Relaxed surfaces of Zr5MnSb2 (I4/mcm)

Miller indices refer to the conventional cell with roughly a = 11.1 Å, c = 5.5 Å. A slab's termination, or an adsorbate's site, needn't be the most stable one. Unless it was free, the lattice is the bulk crystal's, which may come from another functional.

A (110) slab (8 Mn, 16 Sb and 40 Zr atoms, net moment 5.3 μB), relaxed in r2SCAN:
64
Lattice="5.5236 0 0 0 15.7969 0 0 0 30.7969" pbc="T T F"
Sb 5.501 9.214 7.525
Sb 5.501 14.481 7.525
Zr 1.315 11.848 7.707
Zr 4.155 11.848 7.691
Zr 2.738 9.024 9.069
Zr 2.738 14.672 9.069
Zr 0.016 0.95 9.337
Zr 0.016 6.948 9.337
Sb 0.02 3.949 9.75
Sb 2.744 11.848 10.163
Zr 2.807 2.245 10.414
Zr 2.807 5.653 10.414
Zr 5.508 10.179 10.427
Zr 5.508 13.517 10.427
Mn 4.09 7.918 11.446
Mn 4.09 15.778 11.446
Mn 1.426 7.93 11.458
Mn 1.426 15.765 11.458
Zr 0.029 2.289 12.436
Zr 0.029 5.61 12.436
Zr 2.751 10.178 12.577
Zr 2.751 13.517 12.577
Sb 2.762 3.949 12.797
Sb 5.512 11.848 12.882
Zr 2.765 1.061 13.72
Zr 2.765 6.838 13.72
Zr 5.517 8.968 13.725
Zr 5.517 14.727 13.725
Zr 1.39 3.949 15.35
Zr 4.152 3.949 15.346
Sb 0.007 1.382 15.356
Sb 0.007 6.517 15.356
Sb 2.755 9.28 15.441
Zr 1.372 11.848 15.447
Sb 2.755 14.415 15.441
Zr 4.133 11.848 15.451
Zr 2.768 1.07 17.072
Zr 2.768 6.829 17.072
Zr 5.52 8.959 17.077
Zr 5.52 14.736 17.077
Sb 2.774 3.949 17.915
Sb 0 11.848 18
Zr 0.011 2.28 18.22
Zr 0.011 5.619 18.22
Zr 2.733 10.187 18.361
Zr 2.733 13.508 18.361
Mn 1.336 0.032 19.339
Mn 1.336 7.867 19.339
Mn 4.195 0.019 19.351
Mn 4.195 7.879 19.351
Zr 2.777 2.28 20.37
Zr 2.777 5.618 20.37
Zr 5.479 10.144 20.382
Zr 5.479 13.552 20.382
Sb 0.018 3.949 20.633
Sb 2.742 11.848 21.047
Zr 2.746 8.849 21.46
Zr 2.746 14.847 21.46
Zr 0.024 1.125 21.728
Zr 0.024 6.773 21.728
Zr 1.447 3.949 23.09
Zr 4.13 3.949 23.106
Sb 2.784 1.316 23.272
Sb 2.784 6.583 23.272

A (110) slab with F added as an adsorbate (1 F, 16 Mn, 32 Sb and 80 Zr atoms, net moment 9.8 μB), relaxed in r2SCAN with the first 72 atoms held:
129
Lattice="11.0471 0 0 0 15.7969 0 0 0 30.7969" pbc="T T F"
Sb 5.501 9.214 6.275
Sb 11.025 9.214 6.275
Sb 5.501 14.481 6.275
Sb 11.025 14.481 6.275
Zr 4.155 11.848 6.441
Zr 9.679 11.848 6.441
Zr 1.315 11.848 6.457
Zr 6.839 11.848 6.457
Zr 2.738 9.024 7.819
Zr 8.261 9.024 7.819
Zr 2.738 14.672 7.819
Zr 8.261 14.672 7.819
Zr 0.016 0.95 8.087
Zr 5.539 0.95 8.087
Zr 0.016 6.948 8.087
Zr 5.539 6.948 8.087
Sb 0.02 3.949 8.5
Sb 5.544 3.949 8.5
Sb 2.744 11.848 8.913
Sb 8.267 11.848 8.913
Zr 2.807 2.245 9.164
Zr 8.33 2.245 9.164
Zr 2.807 5.653 9.164
Zr 8.33 5.653 9.164
Zr 5.508 10.179 9.177
Zr 11.031 10.179 9.177
Zr 5.508 13.517 9.177
Zr 11.031 13.517 9.177
Mn 1.426 7.93 10.208
Mn 4.09 7.918 10.196
Mn 6.949 7.93 10.208
Mn 9.614 7.918 10.196
Mn 1.426 15.765 10.208
Mn 4.09 15.778 10.196
Mn 6.949 15.765 10.208
Mn 9.614 15.778 10.196
Zr 0.029 2.289 11.186
Zr 5.552 2.289 11.186
Zr 0.029 5.61 11.186
Zr 5.552 5.61 11.186
Zr 2.751 10.178 11.327
Zr 8.275 10.178 11.327
Zr 2.751 13.517 11.327
Zr 8.275 13.517 11.327
Sb 2.762 3.949 11.547
Sb 8.286 3.949 11.547
Sb 5.512 11.848 11.632
Sb 11.035 11.848 11.632
Zr 2.765 1.061 12.47
Zr 8.289 1.061 12.47
Zr 2.765 6.838 12.47
Zr 8.289 6.838 12.47
Zr 5.517 8.968 12.475
Zr 11.041 8.968 12.475
Zr 5.517 14.727 12.475
Zr 11.041 14.727 12.475
Sb 0.007 1.382 14.106
Sb 5.53 1.382 14.106
Zr 1.39 3.949 14.1
Zr 4.152 3.949 14.096
Zr 6.913 3.949 14.1
Zr 9.676 3.949 14.096
Sb 0.007 6.517 14.106
Sb 5.53 6.517 14.106
Sb 2.755 9.28 14.191
Sb 8.278 9.28 14.191
Zr 1.372 11.848 14.197
Zr 4.133 11.848 14.201
Zr 6.896 11.848 14.197
Zr 9.657 11.848 14.201
Sb 2.755 14.415 14.191
Sb 8.278 14.415 14.191
Zr 2.768 1.082 15.801
Zr 8.296 1.069 15.824
Zr 2.769 6.829 15.825
Zr 8.296 6.828 15.823
Zr 5.524 8.957 15.827
Zr 11.044 8.966 15.831
Zr 5.515 14.735 15.823
Zr 11.043 14.734 15.824
Sb 2.776 3.95 16.668
Sb 8.299 3.947 16.665
Sb 5.524 11.844 16.747
Sb 11.044 11.863 16.764
Zr 0.007 2.283 16.963
Zr 5.534 2.278 16.966
Zr 0.014 5.618 16.977
Zr 5.535 5.62 16.968
Zr 2.739 10.185 17.107
Zr 8.261 10.188 17.114
Zr 2.718 13.513 17.125
Zr 8.244 13.508 17.106
Mn 1.353 0.046 18.035
Mn 4.18 0.023 18.094
Mn 6.851 0.032 18.071
Mn 9.711 0.013 18.1
Mn 1.336 7.87 18.091
Mn 4.198 7.878 18.101
Mn 6.863 7.865 18.088
Mn 9.721 7.88 18.101
Zr 2.771 2.269 19.123
Zr 8.316 2.28 19.119
Zr 2.778 5.615 19.125
Zr 8.304 5.615 19.117
Zr 5.488 10.142 19.134
Zr 11.004 10.155 19.134
Zr 5.443 13.556 19.12
Zr 10.997 13.601 19.176
Sb 0.018 3.923 19.39
Sb 5.552 3.949 19.378
Sb 2.754 11.837 19.784
Sb 8.27 11.847 19.794
Zr 2.75 8.847 20.206
Zr 8.276 8.844 20.211
Zr 8.186 14.838 20.184
Zr 2.719 14.869 20.234
Zr 0.068 1.06 20.477
Zr 5.55 1.119 20.458
Zr 0.025 6.764 20.473
Zr 5.551 6.777 20.477
F 0.592 14.62 21.06
Zr 1.451 3.945 21.85
Zr 6.976 3.937 21.845
Zr 4.135 3.978 21.842
Zr 9.652 3.919 21.853
Sb 8.304 1.289 22.012
Sb 2.869 1.351 22.044
Sb 2.775 6.593 22.025
Sb 8.319 6.565 22.017

A (110) slab with F added as an adsorbate (1 F, 16 Mn, 32 Sb and 80 Zr atoms, net moment 8.7 μB), relaxed in r2SCAN with the first 72 atoms held:
129
Lattice="11.0471 0 0 0 15.7969 0 0 0 30.7969" pbc="T T F"
Sb 5.501 9.214 6.275
Sb 11.025 9.214 6.275
Sb 5.501 14.481 6.275
Sb 11.025 14.481 6.275
Zr 4.155 11.848 6.441
Zr 9.679 11.848 6.441
Zr 1.315 11.848 6.457
Zr 6.839 11.848 6.457
Zr 2.738 9.024 7.819
Zr 8.261 9.024 7.819
Zr 2.738 14.672 7.819
Zr 8.261 14.672 7.819
Zr 0.016 0.95 8.087
Zr 5.539 0.95 8.087
Zr 0.016 6.948 8.087
Zr 5.539 6.948 8.087
Sb 0.02 3.949 8.5
Sb 5.544 3.949 8.5
Sb 2.744 11.848 8.913
Sb 8.267 11.848 8.913
Zr 2.807 2.245 9.164
Zr 8.33 2.245 9.164
Zr 2.807 5.653 9.164
Zr 8.33 5.653 9.164
Zr 5.508 10.179 9.177
Zr 11.031 10.179 9.177
Zr 5.508 13.517 9.177
Zr 11.031 13.517 9.177
Mn 1.426 7.93 10.208
Mn 4.09 7.918 10.196
Mn 6.949 7.93 10.208
Mn 9.614 7.918 10.196
Mn 1.426 15.765 10.208
Mn 4.09 15.778 10.196
Mn 6.949 15.765 10.208
Mn 9.614 15.778 10.196
Zr 0.029 2.289 11.186
Zr 5.552 2.289 11.186
Zr 0.029 5.61 11.186
Zr 5.552 5.61 11.186
Zr 2.751 10.178 11.327
Zr 8.275 10.178 11.327
Zr 2.751 13.517 11.327
Zr 8.275 13.517 11.327
Sb 2.762 3.949 11.547
Sb 8.286 3.949 11.547
Sb 5.512 11.848 11.632
Sb 11.035 11.848 11.632
Zr 2.765 1.061 12.47
Zr 8.289 1.061 12.47
Zr 2.765 6.838 12.47
Zr 8.289 6.838 12.47
Zr 5.517 8.968 12.475
Zr 11.041 8.968 12.475
Zr 5.517 14.727 12.475
Zr 11.041 14.727 12.475
Sb 0.007 1.382 14.106
Sb 5.53 1.382 14.106
Zr 1.39 3.949 14.1
Zr 4.152 3.949 14.096
Zr 6.913 3.949 14.1
Zr 9.676 3.949 14.096
Sb 0.007 6.517 14.106
Sb 5.53 6.517 14.106
Sb 2.755 9.28 14.191
Sb 8.278 9.28 14.191
Zr 1.372 11.848 14.197
Zr 4.133 11.848 14.201
Zr 6.896 11.848 14.197
Zr 9.657 11.848 14.201
Sb 2.755 14.415 14.191
Sb 8.278 14.415 14.191
Zr 2.764 1.071 15.816
Zr 8.291 1.084 15.799
Zr 2.765 6.83 15.826
Zr 8.292 6.829 15.822
Zr 5.515 8.959 15.827
Zr 11.039 8.968 15.831
Zr 5.525 14.738 15.826
Zr 11.039 14.736 15.828
Sb 2.773 3.947 16.665
Sb 8.295 3.951 16.667
Sb 5.519 11.846 16.748
Sb 11.042 11.865 16.763
Zr 0.012 2.279 16.964
Zr 5.534 2.275 16.967
Zr 0.008 5.616 16.976
Zr 5.532 5.619 16.968
Zr 2.731 10.185 17.114
Zr 8.254 10.186 17.111
Zr 2.755 13.499 17.107
Zr 8.282 13.511 17.128
Mn 9.694 0.043 18.04
Mn 1.348 0.014 18.09
Mn 4.197 0.025 18.074
Mn 6.881 0.031 18.084
Mn 1.325 7.869 18.091
Mn 4.191 7.879 18.102
Mn 6.855 7.864 18.087
Mn 9.714 7.879 18.1
Zr 2.751 2.276 19.117
Zr 8.3 2.276 19.123
Zr 2.766 5.614 19.116
Zr 8.293 5.616 19.126
Zr 5.476 10.142 19.133
Zr 11.001 10.156 19.131
Zr 5.522 13.566 19.122
Zr 0.01 13.607 19.164
Sb 0.011 3.923 19.389
Sb 5.525 3.947 19.377
Sb 2.75 11.842 19.807
Sb 8.264 11.843 19.775
Zr 2.739 8.837 20.212
Zr 8.264 8.852 20.205
Zr 2.863 14.828 20.18
Zr 8.322 14.864 20.236
Zr 5.537 1.112 20.451
Zr 11.019 1.056 20.471
Zr 0.01 6.764 20.475
Zr 5.532 6.775 20.474
F 10.485 14.621 21.054
Zr 1.427 3.907 21.85
Zr 4.103 3.93 21.844
Zr 9.626 3.948 21.847
Zr 6.944 3.983 21.841
Sb 2.78 1.279 22.013
Sb 8.209 1.356 22.037
Sb 2.759 6.558 22.019
Sb 8.305 6.598 22.025

A (110) slab (16 Mn, 32 Sb and 80 Zr atoms, net moment 10.6 μB), relaxed in r2SCAN with the first 72 atoms held:
128
Lattice="11.0471 0 0 0 15.7969 0 0 0 30.7969" pbc="T T F"
Sb 5.501 9.214 6.275
Sb 11.025 9.214 6.275
Sb 5.501 14.481 6.275
Sb 11.025 14.481 6.275
Zr 4.155 11.848 6.441
Zr 9.679 11.848 6.441
Zr 1.315 11.848 6.457
Zr 6.839 11.848 6.457
Zr 2.738 9.024 7.819
Zr 8.261 9.024 7.819
Zr 2.738 14.672 7.819
Zr 8.261 14.672 7.819
Zr 0.016 0.95 8.087
Zr 5.539 0.95 8.087
Zr 0.016 6.948 8.087
Zr 5.539 6.948 8.087
Sb 0.02 3.949 8.5
Sb 5.544 3.949 8.5
Sb 2.744 11.848 8.913
Sb 8.267 11.848 8.913
Zr 2.807 2.245 9.164
Zr 8.33 2.245 9.164
Zr 2.807 5.653 9.164
Zr 8.33 5.653 9.164
Zr 5.508 10.179 9.177
Zr 11.031 10.179 9.177
Zr 5.508 13.517 9.177
Zr 11.031 13.517 9.177
Mn 1.426 7.93 10.208
Mn 4.09 7.918 10.196
Mn 6.949 7.93 10.208
Mn 9.614 7.918 10.196
Mn 1.426 15.765 10.208
Mn 4.09 15.778 10.196
Mn 6.949 15.765 10.208
Mn 9.614 15.778 10.196
Zr 0.029 2.289 11.186
Zr 5.552 2.289 11.186
Zr 0.029 5.61 11.186
Zr 5.552 5.61 11.186
Zr 2.751 10.178 11.327
Zr 8.275 10.178 11.327
Zr 2.751 13.517 11.327
Zr 8.275 13.517 11.327
Sb 2.762 3.949 11.547
Sb 8.286 3.949 11.547
Sb 5.512 11.848 11.632
Sb 11.035 11.848 11.632
Zr 2.765 1.061 12.47
Zr 8.289 1.061 12.47
Zr 2.765 6.838 12.47
Zr 8.289 6.838 12.47
Zr 5.517 8.968 12.475
Zr 11.041 8.968 12.475
Zr 5.517 14.727 12.475
Zr 11.041 14.727 12.475
Sb 0.007 1.382 14.106
Sb 5.53 1.382 14.106
Zr 1.39 3.949 14.1
Zr 4.152 3.949 14.096
Zr 6.913 3.949 14.1
Zr 9.676 3.949 14.096
Sb 0.007 6.517 14.106
Sb 5.53 6.517 14.106
Sb 2.755 9.28 14.191
Sb 8.278 9.28 14.191
Zr 1.372 11.848 14.197
Zr 4.133 11.848 14.201
Zr 6.896 11.848 14.197
Zr 9.657 11.848 14.201
Sb 2.755 14.415 14.191
Sb 8.278 14.415 14.191
Zr 2.767 1.071 15.822
Zr 8.291 1.071 15.822
Zr 2.768 6.829 15.824
Zr 8.292 6.829 15.823
Zr 5.519 8.96 15.827
Zr 11.042 8.96 15.828
Zr 5.519 14.736 15.828
Zr 11.042 14.736 15.827
Sb 2.774 3.949 16.666
Sb 8.297 3.949 16.665
Sb 5.522 11.848 16.75
Sb 11.046 11.848 16.75
Zr 0.008 2.281 16.968
Zr 5.532 2.279 16.969
Zr 0.009 5.622 16.97
Zr 5.533 5.619 16.969
Zr 2.732 10.187 17.111
Zr 8.255 10.187 17.112
Zr 2.731 13.51 17.111
Zr 8.254 13.509 17.109
Mn 1.33 0.032 18.086
Mn 4.191 0.019 18.099
Mn 6.858 0.033 18.087
Mn 9.713 0.02 18.1
Mn 1.335 7.868 18.089
Mn 4.193 7.88 18.1
Mn 6.857 7.867 18.088
Mn 9.716 7.88 18.1
Zr 2.77 2.279 19.119
Zr 8.297 2.28 19.12
Zr 2.774 5.619 19.121
Zr 8.295 5.619 19.12
Zr 5.478 10.145 19.134
Zr 11.001 10.145 19.132
Zr 5.476 13.554 19.132
Zr 11.002 13.554 19.132
Sb 5.542 3.949 19.383
Sb 0.016 3.95 19.383
Sb 2.736 11.848 19.795
Sb 8.264 11.848 19.794
Zr 2.744 8.85 20.208
Zr 8.267 8.849 20.208
Zr 2.74 14.848 20.207
Zr 8.265 14.847 20.208
Zr 0.016 1.118 20.476
Zr 5.538 1.123 20.471
Zr 0.019 6.777 20.474
Zr 5.543 6.777 20.477
Zr 4.113 3.948 21.844
Zr 9.637 3.949 21.845
Zr 1.438 3.952 21.849
Zr 6.962 3.95 21.851
Sb 2.774 1.314 22.023
Sb 8.299 1.314 22.022
Sb 2.778 6.585 22.021
Sb 8.302 6.584 22.021
